Relaxed surfaces of Zn2SiGeAs4 (P2221)

Miller indices refer to the conventional cell with roughly a = 5.7 Å, b = 11.1 Å, c = 5.7 Å. A slab's termination, or an adsorbate's site, needn't be the most stable one. Unless it was free, the lattice is the bulk crystal's, which may come from another functional.

A (110) slab (24 As, 6 Ge, 6 Si and 12 Zn atoms), relaxed in r2SCAN:
48
Lattice="5.6392 0 0 0 12.4145 0 0 0 30.2459" pbc="T T F"
As 0.401 9.204 7.435
Zn 4.302 10.636 7.933
Zn 4.643 7.599 8.655
As 0.121 5.429 8.764
As 2.621 11.918 8.935
Si 1.36 9.947 9.457
As 5.569 1.685 9.847
Ge 4.479 3.781 9.949
As 2.763 8.125 10.112
Ge 1.392 6.212 10.711
Si 4.158 12.366 10.721
As 5.591 10.539 11.303
As 2.704 4.282 11.423
Zn 1.292 2.314 11.864
Zn 4.193 8.665 12.019
As 2.793 0.509 12.576
As 0.001 6.787 12.644
Zn 1.356 11.058 13.217
Zn 4.199 4.908 13.305
As 5.589 2.975 13.839
As 2.766 9.184 13.939
Ge 4.158 1.131 14.504
Si 1.357 7.359 14.498
As 2.713 5.526 15.141
As 5.533 11.614 15.105
Ge 1.339 3.595 15.742
Si 4.177 9.781 15.748
As 5.586 7.956 16.307
As 2.77 1.75 16.407
Zn 1.379 12.232 16.941
Zn 4.175 6.082 17.029
As 2.821 10.353 17.602
As 5.612 4.217 17.67
Zn 1.374 8.475 18.226
Zn 4.111 2.412 18.381
As 5.523 0.443 18.823
As 2.771 6.602 18.943
Si 1.339 4.774 19.525
Ge 4.211 10.928 19.535
As 5.583 9.016 20.134
Ge 1.659 0.945 20.297
As 2.749 3.041 20.399
Si 4.179 7.193 20.788
As 5.44 5.222 21.311
As 2.941 11.711 21.482
Zn 1.823 9.541 21.591
Zn 1.483 6.504 22.313
As 3.221 7.936 22.811

A (101) slab (24 As, 6 Ge, 6 Si and 12 Zn atoms), relaxed in r2SCAN with the first 16 atoms held:
48
Lattice="7.9761 0 0 0 11.059 0 0 0 24.0061" pbc="T T F"
Zn 0.997 1.355 11.004
Si 4.985 1.362 11.004
As 3.037 2.711 11.014
As 6.933 2.711 10.994
Ge 0.997 6.932 11.004
Zn 4.985 6.939 11.004
As 2.981 8.348 10.958
As 6.989 8.348 11.05
As 5.034 0 12.948
As 0.946 0 13.048
Ge 2.99 4.127 12.998
Zn 6.978 4.12 12.998
As 1.002 5.53 12.993
As 4.979 5.53 13.004
Zn 2.99 9.704 12.998
Si 6.978 9.697 12.998
As 2.914 2.868 6.639
As 6.946 8.496 6.645
As 7.093 2.858 6.916
As 3.049 8.537 6.971
Zn 4.919 1.76 7.432
Si 1.131 1.777 7.486
Ge 5.107 7.344 7.468
Zn 0.926 7.353 7.458
Zn 2.937 4 8.887
Zn 6.929 9.598 8.905
As 0.996 11.026 8.942
Ge 6.962 4.138 8.99
As 0.999 5.513 9.024
As 4.93 5.491 8.979
Si 2.979 9.713 9.005
As 4.94 11.047 9.084
As 6.984 8.325 14.92
Si 0.978 1.376 15.002
As 2.94 2.707 14.975
As 6.967 2.678 15.03
Ge 4.974 6.944 15.009
Zn 4.921 1.248 15.106
Zn 0.954 6.822 15.108
As 2.948 8.309 15.053
Ge 7.11 4.535 16.55
Si 3.117 10.118 16.498
Zn 2.919 4.541 16.56
Zn 6.912 10.102 16.553
As 1.107 0.178 17.026
As 5.047 5.688 17.093
As 4.906 0.122 17.363
As 0.967 5.712 17.357

A (010) slab (16 As, 4 Ge, 4 Si and 8 Zn atoms), relaxed in r2SCAN:
32
Lattice="5.6392 0 0 0 11.2814 0 0 0 24.999" pbc="T T F"
As 3.294 4.809 6.868
As 5.165 6.472 6.868
Ge 1.41 0 8.223
Ge 1.41 5.641 8.295
Zn 3.877 3.261 8.593
Zn 4.582 8.02 8.593
As 2.746 1.42 9.734
As 0.073 9.861 9.734
As 0.147 4.152 9.79
As 2.673 7.13 9.79
Zn 4.229 5.641 11.035
Zn 4.229 0 11.12
Si 1.437 2.778 11.184
Si 1.382 8.503 11.184
As 0.02 1.446 12.519
As 2.84 4.195 12.48
As 5.619 7.087 12.48
As 2.799 9.835 12.519
Si 4.257 2.863 13.815
Si 4.202 8.419 13.815
Zn 1.41 5.641 13.879
Zn 1.41 0 13.964
As 2.966 1.489 15.209
As 5.493 9.792 15.209
As 5.566 4.22 15.265
As 2.893 7.061 15.265
Zn 1.057 2.38 16.406
Zn 1.762 8.902 16.406
Ge 4.229 0 16.704
Ge 4.229 5.641 16.776
As 0.474 0.832 18.131
As 2.346 10.45 18.131

A (120) slab (24 As, 6 Ge, 6 Si and 12 Zn atoms), relaxed in r2SCAN:
48
Lattice="5.6392 0 0 0 15.7978 0 0 0 23.9104" pbc="T T F"
As 0.023 1.127 6.659
As 5.559 4.875 6.781
As 0.259 12.861 6.811
As 0.072 8.814 6.9
Zn 4.567 10.948 7.445
Zn 4.626 14.826 7.423
Si 4.555 2.887 7.495
Ge 4.47 6.87 7.543
Zn 1.244 0.904 8.849
Zn 1.318 4.868 8.895
Si 1.274 12.828 8.887
As 2.746 2.887 8.971
Ge 1.345 8.933 8.993
As 2.713 10.928 9.007
As 2.726 14.731 8.991
As 2.68 6.884 9.081
As 5.506 0.856 10.908
As 5.537 4.849 10.918
As 5.575 12.834 10.889
Si 4.12 14.717 10.936
Ge 4.123 2.867 11.011
As 5.601 8.864 11.015
Zn 4.131 10.841 11.008
Zn 4.176 6.877 11.068
Zn 1.357 0.865 12.843
Ge 1.303 4.875 12.899
Zn 1.311 12.699 12.903
As 2.782 14.676 12.896
As 2.717 2.893 12.992
As 2.687 6.886 13.002
Si 1.3 8.822 12.975
As 2.756 10.706 13.021
As 5.5 0.858 14.829
As 5.566 4.854 14.939
As 5.546 8.809 14.919
As 5.532 12.611 14.903
Ge 4.165 14.606 14.917
Zn 4.138 2.873 15.015
Si 4.094 10.711 15.024
Zn 4.063 6.837 15.062
Ge 1.65 0.871 16.367
Si 1.736 4.855 16.416
Zn 1.806 8.714 16.487
Zn 1.747 12.592 16.465
As 2.891 14.726 17.01
As 2.74 2.866 17.13
As 3.079 10.678 17.099
As 2.843 6.615 17.252
